Relaxed point defects in Ga3AlO6 (Cm)

Each is one defect in a periodic cell, named by the atoms that it adds and removes. Nearby atoms may have rearranged, and its site needn't be the most stable one. Unless it was free, the lattice is the bulk crystal's, which may come from another functional.

One O vacancy (Al10Ga30O59, charge +2), loosely relaxed in r2SCAN:
99
Lattice="4.6669 -7.4914 5.5947 4.6669 7.4914 5.5947 -2.7929 0 11.1965" pbc="T T T"
Ga 1.452 -1.668 1.968
Ga 1.451 1.668 1.969
O 1.347 0 3.071
Al 3.215 -3.028 3.887
Al 3.215 3.027 3.886
Ga -0.04 0.001 4.392
O 2.871 -1.493 4.911
O 2.871 1.493 4.911
O 2.849 -4.493 4.986
O 2.849 4.493 4.986
O 0.52 0 6.133
Ga 3.258 -1.497 6.712
Ga 3.257 1.497 6.713
Ga 3.279 -4.487 6.761
Ga 3.279 4.486 6.761
O 4.325 -6.004 7.02
O 4.302 -2.983 7.038
O 4.278 0 7.012
O 4.302 2.982 7.038
O 4.326 6.003 7.021
Ga 0.158 -1.491 7.321
Ga 0.157 1.491 7.322
Ga 6.13 0 7.411
O 1.976 -4.49 8.093
O 1.979 -1.502 8.078
O 1.979 1.502 8.078
O 1.976 4.49 8.093
O -0.04 0 8.679
O 6.023 -1.481 8.789
O 6.023 1.48 8.789
O 6.025 -4.437 8.858
O 6.026 4.438 8.858
Ga -1.862 -0.001 8.952
Al 1.762 -2.989 9.441
Al 1.755 0.001 9.427
Al 1.762 2.99 9.441
Al 7.805 -1.524 9.496
Al 7.805 1.523 9.495
O 3.62 -5.986 9.725
O 3.589 -2.979 9.746
O 3.593 0.001 9.736
O 3.59 2.98 9.745
O 3.62 5.987 9.726
Ga 4.613 -1.488 10.039
Ga 4.613 1.489 10.038
Ga 4.591 -4.467 10.067
Ga 4.591 4.468 10.066
O 1.417 -1.483 10.533
O 7.469 0 10.543
O 1.417 1.484 10.533
O 1.484 -4.519 10.557
O 1.484 4.52 10.557
O 5.116 -4.493 11.811
O 5.133 -1.514 11.794
O 5.133 1.513 11.794
O 5.116 4.493 11.811
Ga 1.873 -1.508 12.306
Ga 7.943 -0.001 12.298
Ga 1.872 1.509 12.307
Ga 1.855 -4.528 12.358
Ga 1.855 4.53 12.359
O 2.87 0.001 12.633
O 2.817 -6.11 12.743
O 2.854 -3.018 12.651
O 2.854 3.02 12.651
O 2.817 6.113 12.744
Ga 4.769 0 12.946
Ga 4.747 -2.994 12.983
Ga 4.747 2.995 12.983
O 0.544 -1.458 13.644
O 6.655 0 13.638
O 0.544 1.46 13.644
O 0.574 -4.494 13.731
O 0.574 4.494 13.731
O 4.62 -4.511 14.386
O 4.633 -1.512 14.36
O 4.633 1.512 14.36
O 4.62 4.512 14.385
Al 6.455 -1.522 14.962
Al 0.436 0 15.006
Al 6.455 1.523 14.962
O 2.253 0 15.348
O 2.184 -6.017 15.428
O 2.248 -3.015 15.391
O 2.248 3.015 15.39
O 2.184 6.017 15.431
Ga 3.275 -1.506 15.642
Ga 3.275 1.505 15.641
Ga 3.261 -4.549 15.669
Ga 3.261 4.548 15.669
O 6.104 0.001 16
O 3.766 -4.509 17.445
O 3.846 -1.458 17.411
O 3.846 1.457 17.41
O 3.767 4.508 17.444
Ga 6.317 0.001 17.745
Ga 3.398 -2.948 18.57
Ga 3.398 2.948 18.57
O 5.328 0 19.339

One O vacancy (Al10Ga30O59, charge +1, atomic moments summing to 0.6 μB), loosely relaxed in r2SCAN:
99
Lattice="4.6669 -7.4914 5.5947 4.6669 7.4914 5.5947 -2.7929 0 11.1965" pbc="T T T"
Ga 1.497 -1.491 1.825
Ga 1.497 1.49 1.823
O 1.368 -0.001 3.219
Al 3.201 -2.991 3.855
Al 3.201 2.99 3.855
Ga -0.049 0 4.428
O 2.883 -1.499 4.947
O 2.883 1.499 4.947
O 2.83 -4.471 4.968
O 2.831 4.471 4.968
O 0.506 0 6.171
Ga 3.267 -4.487 6.748
Ga 3.267 -1.501 6.735
Ga 3.267 1.501 6.735
Ga 3.267 4.487 6.748
O 4.278 -5.998 7.044
O 4.3 -2.993 7.04
O 4.281 0 7.038
O 4.3 2.993 7.041
O 4.279 5.998 7.044
Ga 0.155 -1.496 7.333
Ga 0.155 1.496 7.332
Ga 6.136 0 7.409
O 1.966 -4.481 8.092
O 1.982 -1.502 8.091
O 1.982 1.502 8.091
O 1.966 4.482 8.091
O -0.041 0 8.704
O 6.032 -4.51 8.792
O 6.018 -1.494 8.785
O 6.018 1.493 8.785
O 6.032 4.51 8.792
Ga -1.856 0 8.994
Al 1.773 -2.994 9.443
Al 1.758 0 9.443
Al 1.773 2.994 9.443
Al 7.791 -1.537 9.486
Al 7.791 1.537 9.486
O 3.606 -3 9.741
O 3.602 0 9.741
O 3.606 3 9.741
O 3.595 -5.993 9.757
O 3.595 5.994 9.756
Ga 4.629 -4.495 10.022
Ga 4.614 -1.498 10.036
Ga 4.614 1.498 10.036
Ga 4.628 4.496 10.022
O 1.448 -1.492 10.54
O 7.458 0 10.531
O 1.447 1.493 10.541
O 1.471 -4.517 10.553
O 1.471 4.518 10.553
O 5.111 -4.503 11.793
O 5.134 -1.514 11.792
O 5.135 1.514 11.792
O 5.111 4.503 11.794
Ga 1.868 -1.507 12.327
Ga 7.933 0 12.292
Ga 1.868 1.508 12.327
Ga 1.852 -4.528 12.351
Ga 1.851 4.529 12.351
O 2.858 -3.024 12.642
O 2.877 0.001 12.631
O 2.858 3.025 12.641
O 2.814 -6.109 12.75
O 2.813 6.11 12.751
Ga 4.767 0 12.948
Ga 4.748 -3.002 12.97
Ga 4.748 3.003 12.97
O 6.638 0 13.643
O 0.573 -4.488 13.721
O 0.595 -1.473 13.701
O 0.595 1.474 13.701
O 0.573 4.489 13.721
O 4.622 -4.52 14.378
O 4.625 -1.518 14.359
O 4.625 1.519 14.359
O 4.622 4.52 14.379
Al 6.447 -1.521 14.962
Al 0.426 0 15.048
Al 6.447 1.522 14.963
O 2.164 -6.002 15.419
O 2.245 -3.017 15.388
O 2.258 0 15.379
O 2.246 3.017 15.387
O 2.164 6.003 15.42
Ga 3.26 -4.546 15.662
Ga 3.272 -1.511 15.651
Ga 3.272 1.511 15.651
Ga 3.259 4.545 15.662
O 6.081 0.001 16.01
O 3.791 -4.522 17.418
O 3.839 -1.476 17.421
O 3.838 1.476 17.421
O 3.789 4.522 17.419
Ga 6.323 0.001 17.753
Ga 3.394 -3.006 18.568
Ga 3.394 3.006 18.568
O 5.318 0 19.334

One Ga vacancy (Al10Ga29O60, charge -3), loosely relaxed in r2SCAN:
99
Lattice="4.6669 -7.4914 5.5947 4.6669 7.4914 5.5947 -2.7929 0 11.1965" pbc="T T T"
Ga 1.505 -1.439 1.815
Ga 1.505 1.437 1.815
O 1.464 -0.001 3.073
Al 3.124 -0.001 3.828
O 2.873 -4.517 4.913
O 2.906 -1.516 4.933
O 2.906 1.515 4.932
O 2.873 4.516 4.913
O 0.439 -0.001 6.236
Ga 3.227 -4.508 6.704
Ga 3.284 -1.493 6.719
Ga 3.284 1.49 6.719
Ga 3.227 4.504 6.704
O 4.256 -3.021 7.034
O 4.313 -0.001 7.039
O 4.256 3.018 7.034
O 4.269 -5.973 7.058
O 4.269 5.97 7.057
Ga 6.153 -3.023 7.39
Ga 0.158 -1.489 7.397
Ga 0.158 1.487 7.396
Ga 6.153 3.02 7.391
O 1.939 -4.506 8.07
O 2.024 -1.507 8.108
O 2.024 1.505 8.108
O 1.94 4.504 8.069
O 6.028 -4.515 8.797
O 5.978 -1.558 8.783
O 5.978 1.556 8.784
O 6.028 4.513 8.798
O 0.025 -0.001 8.854
Al 1.799 -3.04 9.448
Al 7.83 -1.437 9.392
Al 7.83 1.436 9.392
Al 1.799 3.039 9.448
Al 1.809 -0.001 9.458
O 3.489 -6.057 9.811
O 3.623 -3.103 9.754
O 3.633 -0.001 9.753
O 3.624 3.102 9.754
O 3.489 6.056 9.811
Ga 4.63 -4.68 10.042
Ga 4.597 -1.561 10.003
Ga -1.451 -0.001 9.97
Ga 4.597 1.56 10.004
Ga 4.631 4.679 10.042
O 1.374 -4.508 10.531
O 1.526 -1.526 10.538
O 1.525 1.526 10.538
O 1.374 4.508 10.531
O 7.509 -0.001 10.612
O -0.904 -0.001 11.725
O 5.231 -4.508 11.788
O 5.076 -1.528 11.775
O 5.077 1.525 11.775
O 5.231 4.506 11.788
Ga 1.855 -4.684 12.307
Ga 1.884 -1.563 12.333
Ga 1.884 1.561 12.333
Ga 1.854 4.683 12.307
Ga 7.956 -0.002 12.386
O 2.983 -6.074 12.549
O 2.982 6.072 12.549
O 2.853 -3.106 12.611
O 2.845 -0.001 12.613
O 2.853 3.104 12.611
Ga 4.735 -3.038 12.933
Ga 4.736 -0.001 12.914
Ga 4.735 3.035 12.934
O 6.565 -0.003 13.603
O 0.571 -4.523 13.672
O 0.632 -1.567 13.689
O 0.632 1.565 13.689
O 0.57 4.52 13.671
O 4.568 -1.515 14.338
O 4.569 1.513 14.339
O 4.646 -4.514 14.391
O 4.646 4.512 14.391
Al 0.397 -3.019 15.006
Al 6.38 -1.49 14.987
Al 6.38 1.491 14.989
Al 0.397 3.017 15.006
O 2.215 -5.982 15.321
O 2.232 -3.026 15.343
O 2.203 -0.001 15.331
O 2.232 3.025 15.343
O 2.216 5.981 15.32
Ga 3.218 -1.502 15.627
Ga 3.218 1.501 15.627
Ga 3.259 -4.515 15.653
Ga 3.259 4.514 15.653
O 6.123 0 16.052
Ga 7.926 -0.001 16.768
O 3.741 -4.527 17.419
O 3.704 -1.534 17.387
O 3.705 1.531 17.387
O 3.741 4.524 17.419
Ga 3.485 -0.001 18.542
O 5.148 -0.001 19.405

One Ga vacancy (Al10Ga29O60, charge -2, atomic moments summing to 0.9 μB), loosely relaxed in r2SCAN:
99
Lattice="4.6669 -7.4914 5.5947 4.6669 7.4914 5.5947 -2.7929 0 11.1965" pbc="T T T"
Ga 1.498 -1.459 1.807
Ga 1.498 1.457 1.807
O 1.452 -0.002 3.077
Al 3.13 -0.001 3.836
O 2.869 -4.504 4.921
O 2.894 -1.512 4.938
O 2.893 1.51 4.938
O 2.869 4.501 4.921
O 0.409 -0.002 6.241
Ga 3.229 -4.495 6.711
Ga 3.285 -1.493 6.722
Ga 3.285 1.491 6.722
Ga 3.23 4.493 6.71
O 4.262 -3.012 7.038
O 4.307 -0.001 7.04
O 4.263 3.01 7.037
O 4.26 -5.971 7.064
O 4.262 5.969 7.057
Ga 6.157 -3.015 7.383
Ga 0.148 -1.502 7.414
Ga 0.148 1.499 7.413
Ga 6.157 3.013 7.384
O 1.938 -4.5 8.069
O 2.015 -1.5 8.105
O 2.015 1.499 8.104
O 1.938 4.499 8.068
O 6.031 -4.508 8.794
O 6.004 -1.535 8.784
O 0.024 -0.001 8.847
O 6.003 1.534 8.784
O 6.032 4.507 8.794
Al 1.803 -3.03 9.447
Al 7.846 -1.476 9.409
Al 7.845 1.473 9.409
Al 1.803 3.03 9.447
Al 1.814 0 9.465
O 3.632 -3.088 9.748
O 3.638 0 9.749
O 3.631 3.087 9.749
O 3.501 -6.055 9.804
O 3.503 6.055 9.802
Ga 4.636 -4.658 10.038
Ga 4.61 -1.551 10.005
Ga -1.448 -0.001 9.975
Ga 4.61 1.551 10.005
Ga 4.636 4.658 10.037
O 1.39 -4.51 10.525
O 1.519 -1.524 10.538
O 1.519 1.523 10.538
O 1.388 4.51 10.525
O 7.527 -0.002 10.585
O -0.921 -0.001 11.742
O 5.213 -4.514 11.79
O 5.088 -1.526 11.777
O 5.089 1.524 11.777
O 5.213 4.512 11.79
Ga 1.849 -4.666 12.306
Ga 1.878 -1.556 12.333
Ga 1.878 1.554 12.333
Ga 1.849 4.663 12.305
Ga 7.956 -0.001 12.376
O 2.962 -6.077 12.546
O 2.962 6.073 12.548
O 2.849 -3.097 12.613
O 2.841 -0.001 12.618
O 2.849 3.094 12.614
Ga 4.731 -3.034 12.933
Ga 4.729 -0.001 12.908
Ga 4.731 3.032 12.933
O 6.57 0 13.61
O 0.57 -4.52 13.676
O 0.614 -1.552 13.687
O 0.613 1.549 13.688
O 0.57 4.516 13.675
O 4.574 -1.508 14.34
O 4.573 1.507 14.34
O 4.647 -4.504 14.393
O 4.648 4.502 14.394
Al 0.397 -3.008 15.011
Al 6.382 -1.507 14.97
Al 6.38 1.506 14.969
Al 0.397 3.006 15.011
O 2.224 -5.979 15.322
O 2.229 -3.019 15.343
O 2.203 -0.001 15.337
O 2.229 3.017 15.343
O 2.225 5.977 15.32
Ga 3.261 -4.504 15.65
Ga 3.215 -1.5 15.626
Ga 3.215 1.499 15.626
Ga 3.261 4.502 15.65
O 6.127 0 16.044
Ga 7.923 -0.004 16.765
O 3.743 -4.518 17.416
O 3.719 -1.524 17.385
O 3.721 1.522 17.385
O 3.745 4.515 17.415
Ga 3.457 0 18.539
O 5.158 -0.001 19.406

One Al vacancy (Al9Ga30O60, charge -3), loosely relaxed in r2SCAN:
99
Lattice="4.6669 -7.4914 5.5947 4.6669 7.4914 5.5947 -2.7929 0 11.1965" pbc="T T T"
O 1.187 -0.001 2.988
Al 3.131 -2.968 3.805
Al 3.131 2.967 3.806
Ga 0.141 0 4.443
O 2.841 -4.549 4.898
O 2.841 4.549 4.898
O 2.489 -1.812 5.023
O 2.49 1.811 5.022
O 0.493 -0.001 6.25
Ga 3.177 -1.499 6.624
Ga 3.176 1.498 6.623
Ga 3.262 -4.47 6.683
Ga 3.262 4.468 6.682
O 4.285 -5.964 6.967
O 4.249 -2.961 7.024
O 4.201 -0.001 6.963
O 4.249 2.96 7.023
O 4.285 5.962 6.966
Ga 6.106 -0.001 7.332
Ga 0.111 -1.506 7.4
Ga 0.111 1.506 7.399
O 2.001 -4.497 8.094
O 1.976 -1.504 8.112
O 1.976 1.503 8.112
O 2.001 4.496 8.094
O 5.976 -4.404 8.721
O 5.975 4.403 8.722
O 6.008 -1.462 8.763
O -0.019 0 8.805
O 6.007 1.461 8.763
Al 1.821 -2.994 9.444
Al 1.811 0 9.436
Al 1.821 2.994 9.443
O 3.641 0 9.741
O 3.675 -6.009 9.793
O 3.649 -3.019 9.773
O 3.649 3.019 9.773
O 3.675 6.009 9.793
Ga 4.646 -1.508 10.035
Ga -1.412 0 10.046
Ga 4.646 1.508 10.035
Ga 4.72 -4.519 10.068
Ga 4.719 4.519 10.068
O 1.51 -4.5 10.543
O 1.521 -1.498 10.545
O 7.537 0 10.52
O 1.521 1.499 10.544
O 1.51 4.5 10.544
O 5.161 -1.488 11.806
O -0.833 -0.001 11.764
O 5.161 1.487 11.806
O 5.08 -4.462 11.862
O 5.079 4.462 11.862
Ga 1.873 -4.484 12.343
Ga 7.979 -0.001 12.319
Ga 1.873 4.484 12.343
Ga 1.84 -1.502 12.364
Ga 1.84 1.502 12.363
O 2.882 0 12.626
O 2.881 -5.998 12.654
O 2.898 -2.994 12.661
O 2.897 2.994 12.661
O 2.882 5.998 12.655
Ga 4.777 -2.976 13.005
Ga -1.249 -1.478 13.009
Ga 4.777 0 12.989
Ga -1.249 1.476 13.009
Ga 4.777 2.976 13.005
O 0.544 -1.775 13.578
O 0.544 1.774 13.578
O 0.567 -4.571 13.665
O 6.675 0 13.687
O 0.568 4.57 13.665
O 4.642 -4.491 14.421
O 4.664 -1.508 14.392
O 4.664 1.508 14.392
O 4.643 4.49 14.421
Al 6.516 -1.497 15.037
Al 6.515 1.497 15.037
O 2.226 -6.007 15.311
O 2.241 0 15.338
O 2.226 6.007 15.312
O 2.185 -2.992 15.357
O 2.185 2.992 15.356
Ga 3.208 -4.485 15.626
Ga 3.196 -1.466 15.61
Ga 3.196 1.466 15.61
Ga 3.208 4.485 15.626
O 6.165 0 16.131
O 3.707 -4.477 17.367
O 3.75 -1.497 17.383
O 3.751 1.495 17.384
O 3.708 4.475 17.367
Ga 6.531 0 17.924
Ga 3.35 -2.989 18.538
Ga 3.349 2.988 18.538
O 5.228 0 19.263
Al 5.049 -1.482 20.588
Al 5.049 1.482 20.589

One Al vacancy (Al9Ga30O60, charge -2, atomic moments summing to 0.9 μB), loosely relaxed in r2SCAN:
99
Lattice="4.6669 -7.4914 5.5947 4.6669 7.4914 5.5947 -2.7929 0 11.1965" pbc="T T T"
O 1.205 -0.002 3.031
Al 3.151 -3.01 3.786
Ga 0.084 -0.001 4.434
O 2.847 -4.546 4.905
O 2.847 4.547 4.904
O 2.56 -1.808 5.024
O 2.555 1.794 5.008
O 0.503 -0.001 6.233
Ga 3.263 -4.487 6.692
Ga 3.201 -1.507 6.667
Ga 3.202 1.502 6.667
Ga 3.264 4.486 6.692
O 4.22 -0.002 6.939
O 4.286 -5.974 6.983
O 4.252 -2.978 7.03
O 4.251 2.975 7.027
O 4.287 5.974 6.983
Ga 0.107 -1.501 7.392
Ga 0.108 1.499 7.392
O 1.99 -4.498 8.09
O 1.974 -1.501 8.108
O 1.976 1.5 8.107
O 1.992 4.498 8.09
O 5.98 -4.409 8.741
O 5.979 4.408 8.743
O 6.01 -1.465 8.761
O -0.022 0 8.8
O 6.009 1.465 8.761
Al 1.807 -2.994 9.442
Al 1.803 -0.001 9.441
Al 1.808 2.993 9.441
O 3.637 0 9.735
O 3.647 -6.002 9.786
O 3.633 -3.004 9.766
O 3.634 3.005 9.766
O 3.647 6 9.787
Ga 4.677 -4.505 10.047
Ga 4.648 -1.503 10.034
Ga 4.648 1.504 10.035
Ga -1.404 0.001 10.061
Ga 4.678 4.505 10.052
O 1.491 -4.496 10.54
O 1.508 -1.497 10.544
O 7.533 0.001 10.524
O 1.508 1.497 10.544
O 1.491 4.496 10.538
O 5.136 -4.48 11.829
O 5.156 -1.49 11.804
O -0.831 -0.001 11.785
O 5.154 1.489 11.805
O 5.121 4.475 11.835
Ga 1.867 -4.488 12.336
Ga 7.965 -0.001 12.324
Ga 1.868 4.489 12.334
Ga 1.841 -1.51 12.358
Ga 1.841 1.506 12.358
O 2.885 -5.995 12.642
O 2.904 -3.004 12.643
O 2.899 3.002 12.644
O 2.884 5.996 12.643
O 2.866 -0.002 12.657
Ga 4.78 -2.986 12.99
Ga -1.251 -1.475 13.027
Ga 4.772 -0.001 12.983
Ga -1.253 1.472 13.027
Ga 4.776 2.983 12.993
O 0.553 -1.778 13.594
O 0.553 1.773 13.599
O 0.57 -4.568 13.672
O 6.659 0 13.687
O 0.571 4.573 13.668
O 4.64 -4.496 14.403
O 4.647 -1.507 14.386
O 4.648 1.504 14.387
O 4.639 4.495 14.405
Al 6.489 -1.496 15.035
Al 6.489 1.496 15.035
Al 0.361 3.02 14.974
O 2.231 -6.008 15.319
O 2.219 0.002 15.328
O 2.23 6.011 15.319
O 2.195 -3 15.356
O 2.196 3.002 15.355
Ga 3.222 -4.492 15.631
Ga 3.198 -1.474 15.61
Ga 3.201 1.477 15.612
Ga 3.221 4.494 15.631
O 6.147 0 16.131
O 3.717 -4.485 17.378
O 3.741 -1.495 17.381
O 3.741 1.497 17.383
O 3.715 4.483 17.377
Ga 6.534 0.001 17.92
Ga 3.353 -2.992 18.54
Ga 3.334 0 18.537
Ga 3.352 2.993 18.542
O 5.235 0.001 19.265
Al 5.055 -1.475 20.595
Al 5.055 1.477 20.595

One interstitial O atom (Al10Ga30O61, charge -2), loosely relaxed in r2SCAN:
101
Lattice="4.6669 -7.4914 5.5947 4.6669 7.4914 5.5947 -2.7929 0 11.1965" pbc="T T T"
Ga 1.493 -1.5 1.805
Ga 1.42 1.501 1.827
O 1.358 -0.037 3.227
Al 3.181 0.003 3.827
Al 3.151 2.995 3.84
Ga -0.049 0.028 4.431
O 2.892 -1.505 4.936
O 2.896 -4.496 4.994
O 2.84 1.494 4.951
O 2.839 4.497 4.951
O 0.417 -0.022 6.206
Ga 3.172 -1.433 6.736
Ga 3.262 1.513 6.716
Ga 3.261 4.477 6.716
Ga 3.485 -4.497 6.767
O 4.28 0.023 7.003
O 4.295 2.995 7.024
O 4.279 5.967 7.003
O 4.129 -6.177 7.344
O 4.128 -2.816 7.346
Ga 6.086 -3.001 7.423
Ga -0.016 -1.522 7.363
Ga 6.161 -0.001 7.399
Ga 0.067 1.491 7.393
O 1.955 1.479 8.013
O 1.955 4.511 8.012
O 1.97 -4.496 8.082
O 1.88 -1.479 8.079
O 6.025 -1.465 8.821
O -0.083 -0.012 8.773
O 6.036 1.503 8.804
O 6.036 4.487 8.805
O 5.994 -4.497 8.871
Al 1.748 -3.02 9.409
Al 7.848 -1.505 9.421
Al 1.784 -0.051 9.363
Al 1.788 2.996 9.406
O 3.634 -0.043 9.653
O 3.634 2.996 9.669
O 3.634 6.035 9.653
O 3.55 -5.981 9.87
O 3.55 -3.01 9.871
Ga 4.618 -1.528 10.026
Ga 4.6 1.478 10.02
Ga 4.6 4.513 10.021
Ga 4.589 -4.496 10.085
Ga -1.442 0.013 10.052
O 1.622 1.405 10.389
O 1.621 4.587 10.39
O 1.398 -4.496 10.55
O 1.425 -1.511 10.516
O 7.558 0.005 10.53
O 0.267 2.994 11.68
O 5.116 -4.496 11.831
O 5.084 -1.479 11.801
O -0.918 0.03 11.826
O 5.115 1.484 11.778
O 5.116 4.507 11.778
Ga 1.639 1.623 12.218
Ga 1.639 4.367 12.219
Ga 1.855 -4.496 12.334
Ga 1.837 -1.46 12.304
Ga 7.838 -0.068 12.331
O 2.839 -6.015 12.641
O 2.839 -2.977 12.641
O 2.763 0.088 12.606
O 2.851 2.995 12.621
O 2.763 5.903 12.606
Ga 4.741 2.995 12.932
Ga 4.734 -2.992 12.988
Ga 4.651 0.021 12.957
O 0.58 -4.496 13.713
O 0.576 -1.51 13.697
O 6.547 -0.022 13.674
O 0.518 1.461 13.76
O 0.517 4.529 13.759
O 4.65 -4.496 14.386
O 4.585 -1.49 14.367
O 4.596 1.506 14.375
O 4.596 4.484 14.375
Al 6.451 -1.449 14.959
Al 6.415 1.52 15.005
Al 0.441 -3.025 15.063
O 2.288 -5.949 15.368
O 2.288 -3.044 15.367
O 2.22 -0.005 15.364
O 2.194 2.996 15.372
O 2.219 5.995 15.364
Ga 3.226 -1.514 15.646
Ga 3.227 1.501 15.638
Ga 3.227 4.49 15.638
Ga 3.459 -4.497 15.887
O 6.093 0.011 16.111
O 3.75 -1.533 17.42
O 3.756 1.494 17.407
O 3.755 4.496 17.407
O 2.652 -4.495 17.574
Ga 6.505 -0.04 17.899
Ga 3.385 2.995 18.598
O 5.243 0.009 19.291
Al 5.107 1.524 20.657

One interstitial O atom (Al10Ga30O61, charge -1, atomic moments summing to 0.9 μB), loosely relaxed in r2SCAN:
101
Lattice="4.6669 -7.4914 5.5947 4.6669 7.4914 5.5947 -2.7929 0 11.1965" pbc="T T T"
Ga 1.488 -1.512 1.795
Ga 1.388 1.451 1.881
O 1.34 -0.029 3.227
Al 3.175 0 3.828
Al 3.138 2.996 3.841
Al 3.208 -3.014 3.853
Ga -0.055 0.02 4.461
O 2.869 -1.502 4.931
O 2.842 1.488 4.942
O 2.84 4.502 4.944
O 2.904 -4.497 4.981
O 0.437 -0.02 6.223
Ga 3.163 -1.447 6.73
Ga 3.262 1.505 6.712
Ga 3.262 4.483 6.713
Ga 3.371 -4.497 6.769
O 4.269 0.005 7.012
O 4.288 2.994 7.012
O 4.269 5.984 7.011
O 4.133 -6.113 7.24
O 4.137 -2.882 7.237
Ga 0.006 -1.517 7.384
Ga 6.156 0.008 7.39
Ga 0.075 1.492 7.398
Ga 6.168 2.994 7.395
Ga 6.059 -2.957 7.473
O 1.963 1.487 8.027
O 1.963 4.503 8.027
O 1.949 -4.496 8.092
O 1.898 -1.485 8.093
O 6.006 -1.474 8.821
O -0.073 -0.003 8.792
O 6.03 1.502 8.799
O 6.03 4.487 8.8
O 5.978 -4.497 8.884
Al 1.746 -3.012 9.424
Al 7.841 -1.502 9.423
Al 1.788 -0.043 9.382
Al 7.876 1.512 9.447
Al 1.816 2.994 9.379
O 3.632 -0.036 9.677
O 3.65 2.994 9.665
O 3.632 6.028 9.674
O 3.561 -5.989 9.828
O 3.561 -3.002 9.827
Ga 4.61 1.479 10.03
Ga 4.607 4.511 10.03
Ga 4.58 -4.495 10.097
Ga 4.612 -1.52 10.056
Ga -1.442 0.005 10.063
O 1.634 1.43 10.418
O 1.646 4.559 10.419
O 1.414 -4.495 10.549
O 1.432 -1.506 10.528
O 7.535 0.001 10.525
O 0.269 3.016 11.517
O 5.121 -4.496 11.834
O 5.103 -1.481 11.818
O -0.926 0.024 11.834
O 5.115 1.485 11.792
O 5.114 4.505 11.791
Ga 1.852 -4.495 12.335
Ga 1.837 -1.474 12.315
Ga 7.827 -0.056 12.324
Ga 1.694 1.573 12.252
Ga 1.697 4.423 12.256
O 2.848 -6.008 12.642
O 2.848 -2.982 12.642
O 2.786 0.061 12.627
O 2.836 2.996 12.628
O 2.787 5.933 12.628
Ga 4.73 2.995 12.943
Ga 4.743 -2.993 12.992
Ga 4.672 0.016 12.979
O 0.574 -4.496 13.708
O 0.566 -1.504 13.697
O 6.563 -0.017 13.688
O 0.503 1.484 13.723
O 0.505 4.51 13.728
O 4.645 -4.496 14.378
O 4.595 -1.5 14.388
O 4.593 1.506 14.381
O 4.593 4.485 14.381
Al 6.455 -1.458 14.976
Al 6.412 1.512 15.019
O 2.258 -5.968 15.361
O 2.257 -3.024 15.361
O 2.211 -0.004 15.359
O 2.183 2.995 15.357
O 2.21 5.994 15.359
Ga 3.216 1.503 15.639
Ga 3.216 4.487 15.639
Ga 3.225 -1.506 15.658
Ga 3.362 -4.495 15.766
O 6.099 0.005 16.122
O 3.742 -1.528 17.429
O 3.749 1.496 17.403
O 3.749 4.492 17.403
O 2.929 -4.502 17.592
Ga 6.504 -0.025 17.91
O 5.234 0.003 19.292

One interstitial Ga atom (Al10Ga31O60, charge +3), loosely relaxed in r2SCAN:
101
Lattice="4.6669 -7.4914 5.5947 4.6669 7.4914 5.5947 -2.7929 0 11.1965" pbc="T T T"
O 1.501 0.106 3.199
Al 3.24 -2.99 3.885
Ga 0.975 1.476 4.471
O 2.945 -1.477 4.912
O 2.943 4.477 4.915
O 2.912 -4.472 5.003
O 2.842 1.496 4.969
Ga -1.19 -0.123 5.192
O 0.42 0.141 6.082
Ga 3.32 -1.49 6.686
Ga 3.329 4.488 6.688
Ga 3.399 -4.48 6.766
Ga 3.297 1.5 6.78
O 4.399 -2.948 6.989
O 4.345 0.019 6.99
O 4.35 2.976 6.992
O 4.388 5.954 7.006
O 4.39 -5.989 7.052
Ga 0.081 -1.472 7.371
Ga 6.144 -0.007 7.51
Ga 0.002 1.494 7.461
Ga 6.165 3.021 7.49
O 1.978 -4.478 7.99
O 1.964 -1.444 7.98
O 1.969 4.443 7.982
O 1.96 1.5 8.053
O -0.058 0.003 8.723
O 6.16 -4.61 8.804
O 6.064 -1.535 8.794
O 6.018 1.507 8.806
O 6.069 4.534 8.796
Al 1.744 -2.889 9.245
Al 1.813 0.02 9.392
Al 1.811 2.979 9.391
Al 7.902 -1.497 9.488
Al 7.869 1.501 9.545
O 3.551 -2.961 9.571
O 3.546 5.987 9.6
O 3.659 -5.995 9.745
O 3.643 -0.024 9.673
O 3.639 3.04 9.676
Ga 4.642 -1.553 9.985
Ga 4.591 1.51 10.016
Ga 4.641 4.576 9.978
Ga -1.402 -0.008 10.058
O 1.571 -4.494 10.415
O 1.439 -1.488 10.443
O 1.427 4.484 10.439
O 1.495 1.499 10.492
O 7.572 -0.012 10.605
Ga 3.52 -4.345 10.73
O 5.083 -4.643 11.68
O 5.08 -1.589 11.759
O -0.803 -0.025 11.792
O 5.1 1.5 11.763
O 5.077 4.585 11.758
Ga 1.863 -1.562 12.227
Ga 1.854 4.537 12.223
Ga 1.448 -4.592 12.285
Ga 1.935 1.493 12.282
O 2.698 -6.048 12.39
O 2.834 -3.205 12.369
Ga 8.064 -0.007 12.366
O 2.807 6.184 12.374
O 2.877 -0.065 12.573
O 2.876 3.052 12.574
Ga 4.753 -0.028 12.871
Ga -1.144 1.498 12.927
Ga 4.752 3.026 12.87
Ga 4.756 -3.027 12.967
Ga -1.211 -1.471 13.033
O 6.641 -0.009 13.582
O 0.674 -1.526 13.676
O 0.75 1.497 13.71
O 0.667 4.519 13.68
O 0.562 -4.497 13.838
O 4.607 -4.505 14.316
O 4.621 -1.525 14.312
O 4.645 1.505 14.32
O 4.616 4.521 14.317
Al 6.419 -1.6 14.837
Al 6.441 1.501 14.759
Al 0.535 -0.041 14.952
Al 0.526 3.034 14.959
O 2.276 -5.986 15.342
O 2.307 -2.96 15.332
O 2.296 5.969 15.328
O 2.321 0.023 15.428
O 2.315 2.972 15.426
Ga 3.271 -4.479 15.662
Ga 3.339 -1.487 15.699
Ga 3.375 1.5 15.687
Ga 3.319 4.49 15.693
O 6.212 -0.003 15.991
O 3.869 -4.463 17.394
O 4.018 -1.381 17.437
O 4.116 1.499 17.437
O 3.961 4.42 17.433
Ga 6.007 0.012 17.845
Ga 3.454 -3.032 18.649
O 5.215 0.01 19.451
